Relaxed point defects in Pt3Ag2 (R-3m)

Each is one defect in a periodic cell, named by the atoms that it adds and removes. Nearby atoms may have rearranged, and its site needn't be the most stable one. Unless it was free, the lattice is the bulk crystal's, which may come from another functional.

One interstitial Ne atom (Ag26NePt39), relaxed in r2SCAN with the lattice free:
66
Lattice="9.7499 2.4125 0 -16.714 4.8249 0 -27.8567 8.0415 12.0599" pbc="T T T"
Pt -1.378 2.395 0.02
Pt -13.947 4.797 0.02
Pt -11.141 4.804 0.022
Pt -8.368 4.831 0.02
Pt -2.787 4.821 0.022
Pt -0.015 4.81 0.022
Pt -6.969 7.224 0.004
Pt 4.171 2.29 0.254
Pt -7.062 2.456 0.254
Pt -4.088 2.452 0.254
Ag -12.532 4.018 2.434
Ag -9.75 3.995 2.434
Ag -1.411 4.009 2.434
Ag -16.719 6.417 2.406
Ag -8.359 6.421 2.406
Ag -5.579 6.422 2.406
Ag -6.971 4.032 2.498
Ag -4.192 4.043 2.493
Ag 1.361 3.983 2.493
Ag -19.483 6.41 2.498
Ag -13.953 6.406 2.498
Ag -11.113 6.409 2.493
Ag -12.54 8.833 2.497
Pt -18.105 5.613 4.806
Pt -15.332 5.611 4.806
Pt -12.513 5.624 4.839
Pt -9.751 5.604 4.825
Pt -6.97 5.623 4.806
Pt -4.175 5.626 4.825
Pt -25.083 8 4.839
Pt -22.296 8.011 4.847
Pt -19.525 8.049 4.839
Pt -16.731 8.031 4.825
Pt -13.915 8.033 4.847
Pt -11.16 8.042 4.847
Pt -18.112 10.441 4.846
Pt -15.269 7.243 7.119
Pt -6.969 7.224 7.144
Pt -18.173 7.252 7.121
Pt -9.799 7.264 7.119
Pt -25.07 9.57 7.121
Pt -22.303 9.578 7.119
Pt -30.593 9.675 7.121
Pt -27.837 9.64 7.247
Pt -16.728 9.614 7.247
Pt -19.519 9.656 7.247
Pt -23.679 7.212 7.269
Pt -20.91 7.227 7.269
Pt -12.532 7.234 7.269
Ag -25.345 11.095 9.302
Ag -22.026 11.087 9.302
Ag -33.428 11.553 9.302
Ag -20.864 8.745 9.67
Ag -26.482 8.773 9.661
Ag -29.196 8.851 9.661
Ag -23.665 8.907 9.683
Ag -18.157 8.874 9.661
Ag -15.267 8.906 9.67
Ag -36.163 11.193 9.683
Ag -30.72 11.223 9.683
Ag -27.955 11.26 9.67
Ag -29.254 13.657 9.67
Ne -23.683 12.049 10.487
Pt -26.432 10.458 12.059
Pt -20.931 10.464 12.059
Pt -33.436 12.813 12.059
